Orthorhombic HfTa5Mn6 from first principles

The starting structure is a guess, made by putting other elements into another crystal's structure, and relaxing or resizing it with learned potentials.

Method
The geometry is from PBEsol (VASP, 500 eV cutoff) under symmetry constraints. Single-point runs followed with r2SCAN (VASP). Values from the machine-learned potential PET-OMat-S follow a separate relaxation.

Computing times, on virtual CPUs of a shared Intel Xeon server
Method | k-points | One run
PBEsol (VASP) | 8×8×5 | not given
r2SCAN (VASP) | 8×8×5 | not given
PET-OMat-S | n/a | under 1 s on 1 CPU
PBEsol+DMFT (w2dynamics) | 8×6×8 | 11 min on 16 CPUs
One run is the wall time to compute the 12-atom cell from scratch, at fixed geometry with those k-points, plus any analysis of its bands, orbitals and charges, which differs between methods. DMFT's k-points and times are for primitive cells, which can have fewer atoms, and one run covers its bands and all the iterations of its loop.

The properties listed below are for a state with no moment on Mn. The formation energy's elemental references include antiferromagnetic fcc Mn. The density of states is a broadened average over interpolated bands, and can be 20% or more from the value at the Fermi level itself.

Structure
The crystal is orthorhombic (Cmmm). Its primitive cell in extended XYZ format, in Å:
12
Lattice="2.149 -6.4413 0 2.149 6.4413 0 0 0 6.0771" pbc="T T T"
Mn 2.149 0 1.545
Mn 2.149 0 4.532
Mn 2.149 -4.268 1.533
Mn 2.149 4.268 4.544
Mn 2.149 4.268 1.533
Mn 2.149 -4.268 4.544
Hf 0 0 0
Ta 0 0 3.039
Ta 2.149 -2.157 0
Ta 2.149 2.157 0
Ta 2.149 -2.147 3.039
Ta 2.149 2.147 3.039

Stability
At 0 K, PET-OMat-S finds no imaginary vibration at the zone centre.

Properties
Property | PBEsol | PET-OMat-S | r2SCAN
Formation energy (eV/atom) | −0.270 | −0.278 | n/a
Volume per atom (Å³) | 14.02 | 14.55 | n/a
Bulk modulus (GPa) | n/a | 216 | n/a
Density of states within 0.4 eV of E_F (states/eV per atom) | 0.56 | n/a | 0.48

It has no band gap in PBEsol, and the states at the Fermi level are mainly Mn d. Dynamical mean-field theory (PBEsol+DMFT in w2dynamics; U = 6 eV and J = 0.76 eV on Mn d) describes the paramagnet at 600 K. Such results depend on U and J. The paramagnet is a Fermi liquid. It has a mass enhancement of 1.2 and no large unscreened d moment.